Relaxed structures from a DFT study of the gas-phase oxidative addition Rh(C2H4)(acac) + SiH2Cl2 → RhH(SiHCl2)(C2H4)(acac); acac: acetylacetonate

They can include metastable forms and fragments. Learned potentials proposed many of the starting structures.

A free molecule (7 C, 2 Cl, 13 H, 2 O, 1 Rh and 1 Si atoms, singlet), relaxed in ωB97X-D3(BJ):
26
pbc="F F F"
Rh 0.02 0.483 -1.099
C -1.826 1.37 -1.763
H -2.286 0.848 -2.606
H -2.424 1.42 -0.85
C -0.778 2.26 -1.969
H -0.557 3.034 -1.226
H -0.385 2.429 -2.975
C -0.91 1.092 3.097
H -0.535 0.641 4.026
H -1.996 0.928 3.023
H -0.744 2.18 3.124
C -0.247 0.524 1.866
O -0.633 1.039 0.767
C 0.711 -0.495 2.007
H 0.922 -0.842 3.019
C 1.43 -1.1 0.963
C 2.43 -2.184 1.281
H 2.518 -2.374 2.358
H 3.411 -1.897 0.874
H 2.122 -3.11 0.77
O 1.334 -0.825 -0.279
Cl -1.899 -2.187 -1.897
Si -0.319 -1.085 -2.655
H 0.768 -2.059 -2.857
Cl -0.918 -0.484 -4.538
H 0.793 0.392 -2.46

The reactants' complex (7 C, 2 Cl, 13 H, 2 O, 1 Rh and 1 Si atoms, singlet), relaxed in ωB97X-D3(BJ):
26
pbc="F F F"
Rh -0.703 1.219 0.093
C -2.588 2.094 0.32
H -2.604 2.763 1.188
H -3.346 1.302 0.331
C -2.02 2.509 -0.894
H -2.332 2.045 -1.835
H -1.583 3.509 -0.992
C 2.522 -1.634 0.647
H 2.629 -2.682 0.34
H 2.615 -1.57 1.743
H 3.343 -1.046 0.21
C 1.2 -1.057 0.217
O 1 0.186 0.539
C 0.287 -1.837 -0.473
H 0.589 -2.865 -0.676
C -1.004 -1.461 -0.96
C -1.792 -2.492 -1.733
H -1.534 -2.402 -2.802
H -1.557 -3.516 -1.411
H -2.867 -2.296 -1.624
O -1.556 -0.337 -0.837
Cl 0.553 2.85 1.236
Si 2.235 1.613 1.608
H 3.105 1.407 0.443
H 2.045 0.642 2.691
Cl 3.363 3.057 2.631
